Relaxed structures from a DFT study of Ni on Te's site in free-standing monolayer 2H-MoTe2

They can include metastable forms and reference structures, such as a clean host or a free molecule. Learned potentials proposed many of the starting structures, and made any amorphous part.

A slab (Mo36NiTe71, charge -2), relaxed in r2SCAN+rVV10:
108
Lattice="21.2375 0 0 -10.6187 18.3922 0 0 0 20" pbc="T T F"
Te 1.8 5.224 8.11
Te 8.753 17.281 8.101
Te 0.056 2.01 8.183
Te 17.736 2.039 8.236
Te 3.564 2.052 8.204
Te -1.748 5.071 8.237
Te 3.549 8.228 8.243
Te 7.032 14.265 8.243
Te -8.852 17.357 8.211
Te 7.091 2.045 8.282
Te 10.629 2.044 8.321
Te 14.175 2.039 8.289
Te 5.311 5.116 8.287
Te 8.864 5.105 8.302
Te 12.413 5.1 8.315
Te 15.964 5.086 8.317
Te -3.529 8.159 8.29
Te -0.005 8.199 8.27
Te 7.088 8.179 8.284
Te 10.635 8.165 8.317
Te 14.177 8.157 8.315
Te -5.308 11.231 8.322
Te 5.297 11.244 8.284
Te 8.849 11.23 8.283
Te 12.398 11.23 8.303
Te -1.783 11.251 8.288
Te 1.752 11.263 8.268
Te -7.08 14.299 8.284
Te -3.551 14.31 8.298
Te -0.022 14.315 8.298
Te 3.506 14.303 8.267
Te 10.612 14.304 8.288
Te -5.327 17.381 8.306
Te -1.779 17.375 8.297
Te 1.751 17.372 8.288
Te 5.278 17.357 8.268
Mo 1.826 3.247 9.906
Mo 10.462 18.256 9.903
Mo 3.487 0.04 10.043
Mo -1.668 2.999 10
Mo 0.043 6.111 10.007
Mo 3.501 6.194 10.021
Mo 8.769 15.329 10.019
Mo 7.112 18.357 10.004
Mo 7.08 0.013 10.086
Mo 5.299 3.043 10.051
Mo 15.973 3.017 10.075
Mo 8.84 3.066 10.097
Mo 12.42 3.057 10.103
Mo -3.477 6.112 10.075
Mo 7.09 6.144 10.075
Mo 10.634 6.116 10.104
Mo 14.185 6.115 10.107
Mo -5.289 9.172 10.103
Mo -1.775 9.208 10.075
Mo 1.784 9.225 10.053
Mo 5.307 9.2 10.07
Mo 8.846 9.198 10.088
Mo 12.409 9.191 10.105
Mo 10.61 12.248 10.075
Mo -7.087 12.272 10.098
Mo -3.533 12.272 10.097
Mo -0.01 12.263 10.081
Mo 3.516 12.272 10.07
Mo 7.072 12.257 10.07
Mo -5.323 15.32 10.087
Mo -1.789 15.336 10.094
Mo 1.76 15.33 10.081
Mo 5.286 15.295 10.052
Mo -8.839 15.354 10.052
Mo -0.007 18.378 10.097
Mo 3.523 18.388 10.075
Ni 0.317 1.855 11.072
Te 17.843 1.988 11.822
Te 3.411 2.103 11.809
Te -1.654 5.002 11.822
Te 1.756 5.101 11.831
Te 5.264 5.117 11.812
Te 0.015 8.146 11.818
Te 10.586 14.344 11.812
Te -5.367 17.404 11.839
Te 5.336 17.367 11.817
Te 8.837 17.383 11.834
Te -8.973 17.469 11.801
Te 10.623 2.041 11.881
Te 14.207 2.023 11.883
Te 7.041 2.052 11.88
Te 8.838 5.11 11.886
Te 12.413 5.096 11.899
Te 15.997 5.067 11.866
Te -3.5 8.14 11.883
Te 3.528 8.183 11.855
Te 7.069 8.176 11.874
Te 10.622 8.173 11.883
Te 14.18 8.159 11.899
Te -5.308 11.238 11.881
Te -1.768 11.236 11.883
Te 1.762 11.241 11.868
Te 5.296 11.245 11.858
Te 8.841 11.248 11.875
Te 12.38 11.25 11.885
Te -7.11 14.339 11.881
Te -3.558 14.317 11.89
Te -0.01 14.308 11.873
Te 3.531 14.307 11.868
Te 7.062 14.308 11.854
Te -1.79 17.378 11.89
Te 1.772 17.366 11.882

A slab (Mo36NiTe71, charge -2, net moment 4 μB), relaxed in r2SCAN+rVV10:
108
Lattice="21.2375 0 0 -10.6187 18.3922 0 0 0 20" pbc="T T F"
Te 0.008 2.048 8.146
Te -1.784 5.157 8.143
Te -8.815 17.335 8.143
Te 3.568 2.027 8.165
Te 7.089 2.041 8.249
Te 17.679 2.036 8.184
Te 1.769 5.145 8.163
Te 15.926 5.112 8.25
Te -3.548 8.188 8.247
Te -0.001 8.198 8.242
Te 3.541 8.185 8.25
Te -7.072 14.291 8.246
Te -5.29 17.359 8.244
Te 5.294 17.362 8.247
Te 8.831 17.358 8.182
Te 10.617 2.045 8.28
Te 14.154 2.046 8.259
Te 5.294 5.1 8.27
Te 8.842 5.107 8.277
Te 12.383 5.108 8.275
Te 7.073 8.171 8.277
Te 10.611 8.171 8.284
Te 14.153 8.174 8.272
Te -5.31 11.24 8.267
Te 5.31 11.239 8.281
Te 8.844 11.237 8.275
Te 12.385 11.237 8.273
Te -1.768 11.252 8.256
Te 1.774 11.251 8.26
Te -3.529 14.301 8.256
Te 0.006 14.309 8.27
Te 3.54 14.304 8.266
Te 7.079 14.302 8.26
Te 10.62 14.303 8.25
Te -1.759 17.369 8.26
Te 1.769 17.372 8.267
Mo -1.781 3.128 9.913
Mo 1.795 3.084 9.905
Mo -10.572 18.35 9.913
Mo 7.089 0.004 10.043
Mo 17.703 0.002 10.004
Mo 5.288 3.02 10.024
Mo 15.95 3.061 10.027
Mo -3.519 6.129 10.017
Mo -0.016 6.118 9.988
Mo 3.488 6.135 10.024
Mo -1.779 9.205 10.038
Mo 1.775 9.204 10.042
Mo -8.839 15.347 10.017
Mo -5.307 15.315 10.038
Mo 8.855 15.351 10.027
Mo -7.101 18.385 9.988
Mo 14.163 0.003 10.05
Mo 8.834 3.061 10.064
Mo 12.397 3.064 10.064
Mo 7.068 6.126 10.062
Mo 10.615 6.124 10.071
Mo 14.163 6.126 10.056
Mo -5.306 9.196 10.055
Mo 5.298 9.186 10.064
Mo 8.84 9.197 10.071
Mo 12.386 9.195 10.067
Mo -7.078 12.266 10.055
Mo -3.536 12.264 10.053
Mo 0.003 12.261 10.055
Mo 3.534 12.266 10.062
Mo 7.082 12.27 10.064
Mo 10.615 12.269 10.056
Mo -1.77 15.33 10.055
Mo 1.777 15.331 10.06
Mo 5.313 15.33 10.05
Mo 0.001 18.387 10.062
Ni -0.066 2.004 11.225
Te 3.438 2.027 11.781
Te 7.046 2.037 11.842
Te 10.616 2.043 11.849
Te 14.194 2.048 11.838
Te 17.797 2.054 11.782
Te 1.705 5.033 11.783
Te -1.73 5.058 11.798
Te 5.258 5.08 11.807
Te 15.961 5.1 11.82
Te -0.005 8.148 11.802
Te 3.516 8.15 11.841
Te -3.527 8.155 11.829
Te 14.166 8.169 11.849
Te -5.308 11.241 11.844
Te -1.769 11.234 11.842
Te 1.767 11.234 11.848
Te 5.307 11.239 11.849
Te 12.387 11.25 11.849
Te -7.09 14.326 11.83
Te -3.544 14.309 11.843
Te 0.001 14.306 11.844
Te 7.1 14.335 11.838
Te 10.627 14.339 11.82
Te -8.875 17.43 11.798
Te -5.335 17.38 11.801
Te -1.777 17.372 11.847
Te 1.78 17.376 11.85
Te 5.336 17.386 11.824
Te 8.906 17.453 11.784
Te 8.833 5.102 11.857
Te 12.397 5.106 11.855
Te 7.064 8.165 11.857
Te 10.614 8.173 11.857
Te 8.85 11.25 11.856
Te 3.549 14.312 11.85

A slab (Mo36NiTe71, charge -2), relaxed in HSE06:
108
Lattice="21.0747 0 0 -10.5374 18.2512 0 0 0 20" pbc="T T F"
Te 1.792 5.189 8.114
Te 8.688 17.145 8.108
Te 0.068 1.99 8.217
Te 3.546 2.035 8.211
Te 17.6 2.023 8.229
Te -1.733 5.036 8.229
Te -8.776 17.217 8.216
Te 7.041 2.03 8.29
Te 10.547 2.031 8.33
Te 14.065 2.025 8.291
Te 15.839 5.05 8.317
Te 5.272 5.079 8.3
Te 8.797 5.068 8.313
Te 12.315 5.063 8.321
Te -3.503 8.099 8.289
Te -0.002 8.14 8.274
Te 7.035 8.117 8.296
Te 10.553 8.103 8.331
Te 14.066 8.096 8.318
Te 3.526 8.169 8.251
Te -5.267 11.145 8.326
Te 8.781 11.142 8.294
Te 12.302 11.143 8.31
Te -1.768 11.167 8.29
Te 1.742 11.18 8.274
Te 5.258 11.158 8.296
Te -7.022 14.186 8.286
Te -3.522 14.201 8.302
Te -0.02 14.207 8.306
Te 3.48 14.193 8.274
Te 6.979 14.154 8.25
Te 10.531 14.192 8.297
Te -5.283 17.248 8.312
Te -1.764 17.243 8.304
Te 1.737 17.24 8.293
Te 5.238 17.222 8.273
Mo 1.831 3.235 9.905
Mo 10.387 18.097 9.903
Mo 3.464 0.036 10.042
Mo -1.668 2.987 9.984
Mo 0.042 6.065 9.999
Mo 3.472 6.153 10.022
Mo -8.765 15.23 10.049
Mo 8.699 15.21 10.02
Mo 7.057 18.22 9.998
Mo 7.029 0.015 10.086
Mo 5.265 3.018 10.052
Mo 8.774 3.045 10.1
Mo 12.327 3.037 10.102
Mo 15.853 2.995 10.066
Mo -3.449 6.066 10.064
Mo 7.04 6.099 10.081
Mo 10.553 6.068 10.108
Mo 14.074 6.07 10.103
Mo -5.249 9.1 10.098
Mo -1.763 9.139 10.068
Mo 5.268 9.13 10.075
Mo 8.777 9.129 10.094
Mo 12.316 9.122 10.106
Mo 1.774 9.158 10.051
Mo -3.504 12.178 10.093
Mo -0.009 12.169 10.079
Mo 3.489 12.18 10.072
Mo 7.02 12.164 10.074
Mo 10.53 12.15 10.078
Mo 14.042 12.176 10.096
Mo -5.28 15.2 10.084
Mo -1.775 15.22 10.093
Mo 1.75 15.215 10.08
Mo 5.246 15.177 10.051
Mo -0.005 18.238 10.097
Mo 3.495 18.249 10.071
Ni 0.31 1.845 11.106
Te 17.707 1.976 11.806
Te 3.397 2.087 11.8
Te -1.642 4.967 11.805
Te 15.876 5.03 11.848
Te 1.741 5.07 11.824
Te 5.223 5.078 11.805
Te 0.013 8.084 11.803
Te 7.008 14.2 11.849
Te 10.506 14.234 11.802
Te 5.297 17.237 11.804
Te 8.765 17.249 11.826
Te -8.895 17.32 11.793
Te -5.323 17.269 11.831
Te 6.991 2.036 11.876
Te 10.545 2.026 11.873
Te 14.102 2.01 11.871
Te 8.772 5.071 11.885
Te 12.321 5.058 11.892
Te -3.472 8.075 11.868
Te 3.5 8.123 11.851
Te 7.015 8.114 11.874
Te 10.543 8.111 11.879
Te 14.075 8.096 11.89
Te -5.265 11.149 11.869
Te -1.754 11.149 11.872
Te 1.748 11.156 11.862
Te 5.256 11.16 11.853
Te 8.775 11.163 11.873
Te 12.288 11.164 11.88
Te -7.052 14.225 11.872
Te -3.529 14.206 11.881
Te -0.009 14.199 11.864
Te 3.505 14.199 11.862
Te -1.774 17.244 11.884
Te 1.761 17.235 11.875

A slab (Mo36NiTe71, charge -2), relaxed in HSE06:
108
Lattice="21.0747 0 0 -10.5374 18.2512 0 0 0 20" pbc="T T F"
Te -8.736 17.191 8.149
Te 8.729 17.185 8.143
Te 0.003 2.01 8.215
Te 3.525 2.028 8.196
Te 17.553 2.024 8.198
Te -1.75 5.115 8.182
Te 1.758 5.125 8.173
Te 0.001 8.159 8.242
Te -7.005 14.175 8.247
Te 7.002 14.172 8.247
Te 7.032 2.024 8.26
Te 10.538 2.027 8.295
Te 14.045 2.023 8.261
Te 5.259 5.062 8.28
Te 8.78 5.065 8.287
Te 12.299 5.065 8.287
Te 15.82 5.06 8.282
Te -3.51 8.121 8.263
Te 3.513 8.126 8.261
Te 7.022 8.107 8.281
Te 10.539 8.105 8.298
Te 14.056 8.105 8.282
Te 8.779 11.146 8.275
Te 12.297 11.146 8.276
Te -5.264 11.151 8.286
Te -1.757 11.172 8.264
Te 1.756 11.173 8.262
Te 5.264 11.151 8.285
Te -3.503 14.195 8.263
Te -0.001 14.204 8.278
Te 3.5 14.194 8.262
Te 10.537 14.198 8.277
Te -5.263 17.233 8.268
Te -1.752 17.238 8.27
Te 1.75 17.237 8.27
Te 5.259 17.23 8.267
Mo -1.764 3.093 9.936
Mo 1.772 3.114 9.93
Mo 10.526 18.104 9.88
Mo 3.474 -0.001 10.002
Mo 5.261 3.007 10.033
Mo 15.817 3.005 10.035
Mo -3.473 6.089 10.034
Mo 0.007 6.124 9.999
Mo 3.475 6.093 10.031
Mo -1.757 9.149 10.045
Mo 1.758 9.152 10.044
Mo -8.734 15.231 10.016
Mo -5.262 15.188 10.044
Mo 5.259 15.186 10.043
Mo 8.731 15.23 10.015
Mo 7.061 18.241 10.001
Mo 7.036 0.006 10.051
Mo 14.037 0.004 10.051
Mo 8.767 3.037 10.069
Mo 12.309 3.037 10.07
Mo 7.022 6.083 10.064
Mo 10.539 6.07 10.076
Mo 14.057 6.081 10.066
Mo -5.261 9.117 10.064
Mo 5.264 9.119 10.063
Mo 8.771 9.126 10.071
Mo 12.306 9.126 10.071
Mo -7.028 12.172 10.06
Mo -3.501 12.179 10.06
Mo 0 12.172 10.057
Mo 3.5 12.179 10.059
Mo 7.028 12.17 10.059
Mo 10.537 12.153 10.053
Mo -1.762 15.214 10.06
Mo 1.76 15.214 10.059
Mo 0 18.238 10.066
Ni 0.016 1.965 11.354
Te 3.408 2.034 11.78
Te 6.994 2.021 11.847
Te 10.538 2.023 11.845
Te 14.081 2.019 11.847
Te 17.667 2.024 11.783
Te -1.688 5.025 11.798
Te 1.696 5.032 11.802
Te 5.227 5.047 11.81
Te 15.852 5.044 11.813
Te -3.489 8.095 11.835
Te 0.001 8.116 11.814
Te 3.491 8.098 11.833
Te 10.538 8.11 11.849
Te -5.264 11.156 11.839
Te -1.754 11.158 11.845
Te 1.754 11.159 11.845
Te 5.264 11.156 11.838
Te 8.782 11.163 11.85
Te 12.293 11.163 11.85
Te -7.03 14.214 11.837
Te -3.517 14.203 11.847
Te -0.001 14.2 11.84
Te 3.515 14.202 11.847
Te 7.028 14.212 11.836
Te 10.536 14.237 11.78
Te -5.305 17.25 11.796
Te -1.766 17.239 11.85
Te 1.764 17.238 11.85
Te 5.302 17.246 11.796
Te -8.835 17.294 11.785
Te 8.826 17.289 11.79
Te 8.768 5.063 11.856
Te 12.309 5.062 11.857
Te 7.013 8.105 11.855
Te 14.064 8.104 11.855

A slab (Mo36NiTe71, charge +1, net moment 1 μB), relaxed in HSE06:
108
Lattice="21.0747 0 0 -10.5374 18.2512 0 0 0 20" pbc="T T F"
Te -0.009 2.023 8.122
Te 3.495 2.047 8.208
Te 17.565 2.049 8.201
Te 1.764 5.045 8.208
Te -1.78 5.05 8.196
Te -8.811 17.227 8.196
Te 8.8 17.229 8.201
Te 7.014 2.034 8.279
Te 10.529 2.03 8.302
Te 14.043 2.033 8.273
Te 5.261 5.065 8.292
Te 8.773 5.069 8.295
Te 12.282 5.069 8.291
Te 15.796 5.067 8.285
Te -3.528 8.101 8.273
Te -0.008 8.096 8.279
Te 3.512 8.099 8.279
Te 7.02 8.105 8.295
Te 10.527 8.106 8.305
Te 14.036 8.107 8.288
Te -5.282 11.146 8.297
Te -1.767 11.146 8.277
Te 1.753 11.145 8.28
Te 5.266 11.145 8.302
Te 8.775 11.143 8.291
Te 12.282 11.144 8.288
Te -7.042 14.188 8.273
Te -3.524 14.19 8.277
Te -0.007 14.192 8.292
Te 3.51 14.19 8.279
Te 7.026 14.187 8.273
Te 10.529 14.188 8.285
Te -5.287 17.239 8.279
Te -1.766 17.239 8.28
Te 1.75 17.238 8.279
Te 5.275 17.241 8.282
Mo 3.428 0.035 10.008
Mo 17.636 0.042 10.008
Mo 0.002 0.059 9.951
Mo -1.704 3.016 9.951
Mo 1.682 2.998 9.954
Mo 15.834 3.021 10.05
Mo -0.012 5.994 10.008
Mo -3.486 6.056 10.049
Mo -8.792 15.246 10.049
Mo 8.777 15.244 10.05
Mo 7.01 0.012 10.063
Mo 14.048 0.014 10.061
Mo 5.223 3.02 10.057
Mo 8.757 3.044 10.082
Mo 12.303 3.045 10.079
Mo 3.47 6.055 10.058
Mo 7.016 6.079 10.084
Mo 10.529 6.073 10.089
Mo 14.039 6.081 10.077
Mo -1.776 9.109 10.059
Mo 1.759 9.107 10.063
Mo 5.258 9.103 10.082
Mo 8.767 9.123 10.089
Mo 12.29 9.124 10.086
Mo 15.799 9.103 10.076
Mo -0.008 12.148 10.068
Mo -3.516 12.166 10.071
Mo 3.5 12.166 10.074
Mo 7.033 12.174 10.079
Mo 10.53 12.16 10.077
Mo 14.026 12.173 10.076
Mo -5.294 15.201 10.059
Mo -1.777 15.212 10.068
Mo 1.763 15.213 10.069
Mo 5.28 15.201 10.061
Mo -0.007 18.241 10.074
Ni 0.002 2.03 11.706
Te 3.399 2.018 11.811
Te 17.659 2.03 11.807
Te -1.716 4.979 11.813
Te 1.691 4.975 11.811
Te 5.238 5.052 11.848
Te 15.819 5.054 11.838
Te -0.011 8.047 11.81
Te -0.007 14.191 11.846
Te 10.53 14.214 11.838
Te -8.84 17.319 11.813
Te -5.33 17.26 11.81
Te 5.317 17.265 11.806
Te 8.83 17.319 11.808
Te 6.985 2.025 11.859
Te 10.532 2.024 11.857
Te 14.076 2.027 11.856
Te 8.767 5.063 11.878
Te 12.293 5.064 11.875
Te -3.508 8.078 11.853
Te 3.489 8.078 11.86
Te 7.012 8.103 11.878
Te 10.53 8.107 11.873
Te 14.047 8.103 11.873
Te -5.278 11.149 11.853
Te -1.764 11.135 11.856
Te 1.747 11.135 11.858
Te 5.262 11.15 11.857
Te 8.775 11.156 11.875
Te 12.285 11.155 11.873
Te -7.052 14.217 11.853
Te -3.533 14.198 11.856
Te 3.518 14.2 11.858
Te 7.037 14.218 11.856
Te -1.777 17.238 11.858
Te 1.763 17.239 11.858

A slab (Mo36NiTe71, charge -1, net moment 1 μB), relaxed in HSE06:
108
Lattice="21.0747 0 0 -10.5374 18.2512 0 0 0 20" pbc="T T F"
Te 0 2.038 8.187
Te 3.558 2.019 8.152
Te 7.042 2.024 8.247
Te 14.034 2.024 8.247
Te 17.517 2.019 8.153
Te -1.764 5.087 8.186
Te 1.765 5.087 8.186
Te 0 8.124 8.247
Te -7.019 14.188 8.248
Te 7.02 14.188 8.248
Te -8.766 17.222 8.163
Te 8.767 17.222 8.163
Te 10.538 2.025 8.278
Te 5.269 5.063 8.268
Te 8.784 5.069 8.268
Te 12.292 5.069 8.268
Te 15.807 5.063 8.268
Te -3.515 8.115 8.253
Te 3.516 8.115 8.253
Te 7.026 8.11 8.272
Te 10.538 8.111 8.287
Te 14.05 8.11 8.272
Te -5.27 11.152 8.28
Te -1.757 11.157 8.259
Te 1.758 11.157 8.259
Te 5.27 11.152 8.28
Te 8.782 11.153 8.27
Te 12.293 11.153 8.27
Te -3.507 14.19 8.256
Te 0 14.192 8.271
Te 3.508 14.19 8.256
Te 10.538 14.204 8.272
Te -5.261 17.232 8.259
Te -1.749 17.231 8.254
Te 1.75 17.231 8.254
Te 5.262 17.232 8.259
Mo 1.823 3.023 9.919
Mo 19.252 3.023 9.919
Mo 10.538 18.224 9.912
Mo 3.479 0.03 9.991
Mo 7.042 0.004 10.037
Mo 14.034 0.004 10.037
Mo 17.596 0.03 9.991
Mo 5.26 3.001 10.021
Mo 15.816 3.001 10.021
Mo -3.488 6.081 10.025
Mo 0 6.074 9.999
Mo 3.489 6.081 10.025
Mo -1.762 9.129 10.04
Mo 1.762 9.129 10.04
Mo -8.757 15.246 10.021
Mo -5.269 15.193 10.038
Mo -1.763 15.212 10.049
Mo 1.764 15.212 10.049
Mo 5.269 15.193 10.038
Mo 8.758 15.246 10.021
Mo 8.773 3.043 10.054
Mo 12.303 3.043 10.054
Mo 7.032 6.081 10.053
Mo 10.538 6.073 10.062
Mo 14.044 6.081 10.053
Mo -5.264 9.114 10.056
Mo 5.264 9.114 10.056
Mo 8.774 9.131 10.063
Mo 12.302 9.131 10.063
Mo -3.503 12.173 10.053
Mo 0 12.158 10.05
Mo 3.504 12.173 10.053
Mo 7.035 12.178 10.055
Mo 10.538 12.165 10.053
Mo 14.04 12.178 10.055
Mo 0 18.235 10.051
Ni 0 2.145 11.438
Te 3.449 2.018 11.804
Te 7.005 2.021 11.831
Te 10.538 2.021 11.831
Te 14.07 2.021 11.831
Te 17.627 2.018 11.804
Te -1.717 4.989 11.777
Te 1.718 4.989 11.777
Te 5.243 5.044 11.802
Te 15.832 5.044 11.802
Te 8.775 5.063 11.848
Te 12.301 5.063 11.848
Te -3.496 8.087 11.831
Te 0 8.084 11.804
Te 3.497 8.087 11.831
Te 7.017 8.104 11.846
Te 10.538 8.111 11.842
Te 14.058 8.104 11.846
Te -1.755 11.145 11.838
Te 1.755 11.145 11.838
Te -5.267 11.155 11.832
Te 5.268 11.155 11.832
Te 8.783 11.164 11.847
Te 12.292 11.164 11.847
Te -7.036 14.221 11.832
Te -3.517 14.2 11.839
Te 0 14.194 11.829
Te 3.518 14.2 11.839
Te 7.037 14.221 11.832
Te 10.538 14.237 11.797
Te -1.762 17.236 11.839
Te 1.763 17.236 11.839
Te -8.82 17.32 11.783
Te -5.299 17.254 11.785
Te 5.3 17.254 11.785
Te 8.821 17.32 11.783

A slab (Mo36NiTe71, charge -1, net moment 1 μB), relaxed in HSE06:
108
Lattice="21.0747 0 0 -10.5374 18.2512 0 0 0 20" pbc="T T F"
Te -0.013 2.021 8.184
Te 3.529 2.021 8.164
Te 7.03 2.025 8.249
Te 17.54 2.024 8.184
Te -1.775 5.113 8.152
Te 1.758 5.088 8.164
Te -3.521 8.126 8.248
Te 3.512 8.118 8.25
Te -7.017 14.18 8.248
Te -8.753 17.199 8.151
Te 5.254 17.229 8.246
Te 8.767 17.22 8.184
Te 10.534 2.027 8.28
Te 14.041 2.027 8.252
Te 5.257 5.063 8.273
Te 8.777 5.068 8.271
Te 12.29 5.069 8.272
Te 15.808 5.071 8.268
Te -0.003 8.119 8.26
Te 7.022 8.109 8.271
Te 10.533 8.109 8.288
Te 14.045 8.112 8.269
Te 12.292 11.149 8.269
Te -5.27 11.152 8.279
Te -1.759 11.16 8.256
Te 1.754 11.158 8.257
Te 5.266 11.151 8.28
Te 8.778 11.151 8.272
Te -3.508 14.19 8.256
Te -0.002 14.194 8.272
Te 3.506 14.19 8.259
Te 7.02 14.188 8.252
Te 10.539 14.196 8.267
Te -5.264 17.231 8.26
Te -1.753 17.233 8.257
Te 1.748 17.234 8.259
Mo -1.776 3.106 9.917
Mo 1.775 3.052 9.912
Mo -10.491 18.201 9.917
Mo 3.465 0.012 9.991
Mo 7.035 0.006 10.039
Mo 14.04 0.001 10.039
Mo 17.567 0.003 9.996
Mo 5.245 3.001 10.022
Mo 15.817 3.019 10.023
Mo -0.013 6.037 9.991
Mo -3.476 6.093 10.021
Mo 3.465 6.083 10.022
Mo -1.773 9.135 10.039
Mo 1.766 9.132 10.04
Mo -8.755 15.236 10.02
Mo -5.268 15.19 10.038
Mo 5.265 15.2 10.039
Mo 8.767 15.23 10.023
Mo 8.763 3.042 10.056
Mo 12.302 3.041 10.056
Mo 7.023 6.083 10.055
Mo 10.533 6.072 10.064
Mo 14.045 6.088 10.053
Mo 5.26 9.11 10.056
Mo 8.768 9.128 10.064
Mo 12.299 9.129 10.064
Mo 15.806 9.115 10.056
Mo -3.502 12.173 10.053
Mo -0.003 12.158 10.05
Mo 3.499 12.17 10.053
Mo 7.029 12.175 10.056
Mo 10.539 12.161 10.053
Mo 14.04 12.173 10.055
Mo -1.766 15.212 10.05
Mo 1.76 15.211 10.05
Mo -0.004 18.238 10.053
Ni -0.101 1.97 11.434
Te 3.416 2.018 11.783
Te 6.993 2.023 11.833
Te 10.534 2.024 11.832
Te 14.076 2.024 11.83
Te 17.649 2.032 11.775
Te -1.72 5.016 11.804
Te 1.7 4.991 11.783
Te 5.228 5.046 11.799
Te 8.767 5.063 11.848
Te 12.301 5.064 11.846
Te 15.837 5.057 11.801
Te -3.501 8.094 11.832
Te -0.004 8.074 11.786
Te 3.492 8.087 11.833
Te 7.012 8.103 11.848
Te 10.534 8.11 11.842
Te 14.055 8.106 11.849
Te -1.756 11.146 11.84
Te 1.751 11.145 11.84
Te -5.268 11.154 11.832
Te 5.263 11.152 11.832
Te 8.78 11.163 11.846
Te 12.291 11.161 11.848
Te -7.034 14.214 11.831
Te -3.519 14.199 11.84
Te -0.002 14.194 11.829
Te 3.516 14.199 11.837
Te 7.035 14.22 11.83
Te 10.542 14.229 11.801
Te -1.766 17.237 11.839
Te 1.761 17.238 11.838
Te 5.289 17.249 11.803
Te -8.809 17.296 11.803
Te -5.304 17.253 11.786
Te 8.828 17.31 11.775

A slab (Mo36NiTe71, charge -2, net moment 2 μB), relaxed in HSE06:
108
Lattice="21.0747 0 0 -10.5374 18.2512 0 0 0 20" pbc="T T F"
Te -0.002 2.028 8.22
Te 3.556 2.011 8.163
Te 7.042 2.02 8.246
Te 14.03 2.02 8.244
Te 17.515 2.012 8.157
Te -1.765 5.123 8.155
Te 1.763 5.114 8.164
Te -3.515 8.134 8.244
Te 3.514 8.13 8.246
Te -7.008 14.183 8.244
Te 7.009 14.184 8.245
Te -8.74 17.205 8.157
Te 8.746 17.207 8.16
Te 10.537 2.025 8.281
Te 5.258 5.064 8.274
Te 8.78 5.068 8.27
Te 12.293 5.068 8.269
Te 15.815 5.065 8.272
Te 0 8.136 8.253
Te 7.022 8.112 8.271
Te 10.537 8.112 8.289
Te 14.051 8.113 8.268
Te -5.265 11.156 8.279
Te -1.754 11.166 8.255
Te 1.756 11.165 8.256
Te 5.266 11.155 8.281
Te 8.779 11.155 8.27
Te 12.295 11.155 8.269
Te -3.5 14.19 8.255
Te 0.001 14.196 8.272
Te 3.503 14.191 8.256
Te 10.537 14.207 8.273
Te -5.245 17.224 8.251
Te -1.745 17.23 8.255
Te 1.748 17.231 8.255
Te 5.251 17.227 8.255
Mo 1.831 3.082 9.91
Mo 19.235 3.097 9.901
Mo 10.546 18.157 9.904
Mo 3.509 0 9.991
Mo 7.048 0 10.038
Mo 14.027 0.002 10.038
Mo 17.574 0.009 9.992
Mo 5.266 2.996 10.018
Mo 15.806 2.994 10.015
Mo -3.471 6.108 10.015
Mo -0.004 6.077 9.991
Mo 3.471 6.105 10.018
Mo 14.045 6.087 10.049
Mo -1.768 9.147 10.037
Mo 1.768 9.145 10.038
Mo 10.538 12.163 10.05
Mo -8.74 15.234 10.016
Mo -5.256 15.189 10.037
Mo 5.26 15.19 10.038
Mo 8.741 15.234 10.016
Mo 8.771 3.041 10.055
Mo 12.304 3.041 10.054
Mo 7.028 6.086 10.051
Mo 10.537 6.071 10.061
Mo -5.263 9.118 10.053
Mo 5.262 9.117 10.055
Mo 8.77 9.132 10.062
Mo 12.305 9.133 10.061
Mo -7.029 12.177 10.054
Mo -3.496 12.177 10.052
Mo 0.001 12.163 10.051
Mo 3.498 12.177 10.053
Mo 7.029 12.178 10.055
Mo -1.759 15.212 10.05
Mo 1.762 15.212 10.051
Mo 0.001 18.234 10.053
Ni -0.005 2.028 11.292
Te 3.438 2.019 11.785
Te 7.003 2.019 11.832
Te 10.538 2.023 11.83
Te 14.071 2.021 11.832
Te 17.639 2.028 11.782
Te -1.717 5.009 11.784
Te 1.712 5.007 11.784
Te 5.228 5.046 11.788
Te 15.846 5.047 11.783
Te 8.77 5.064 11.844
Te 12.305 5.065 11.843
Te -3.495 8.098 11.83
Te -0.001 8.091 11.791
Te 3.494 8.097 11.832
Te 7.014 8.105 11.845
Te 10.537 8.112 11.836
Te 14.06 8.105 11.843
Te -5.264 11.156 11.829
Te -1.753 11.151 11.84
Te 1.753 11.151 11.84
Te 5.265 11.156 11.83
Te 8.782 11.167 11.844
Te 12.293 11.166 11.844
Te -7.028 14.218 11.83
Te -3.512 14.199 11.84
Te 0.001 14.196 11.83
Te 3.514 14.201 11.84
Te 7.03 14.219 11.832
Te 10.538 14.242 11.785
Te -5.285 17.246 11.792
Te -1.759 17.236 11.84
Te 1.762 17.236 11.84
Te -8.811 17.303 11.785
Te 5.29 17.25 11.789
Te 8.82 17.306 11.782
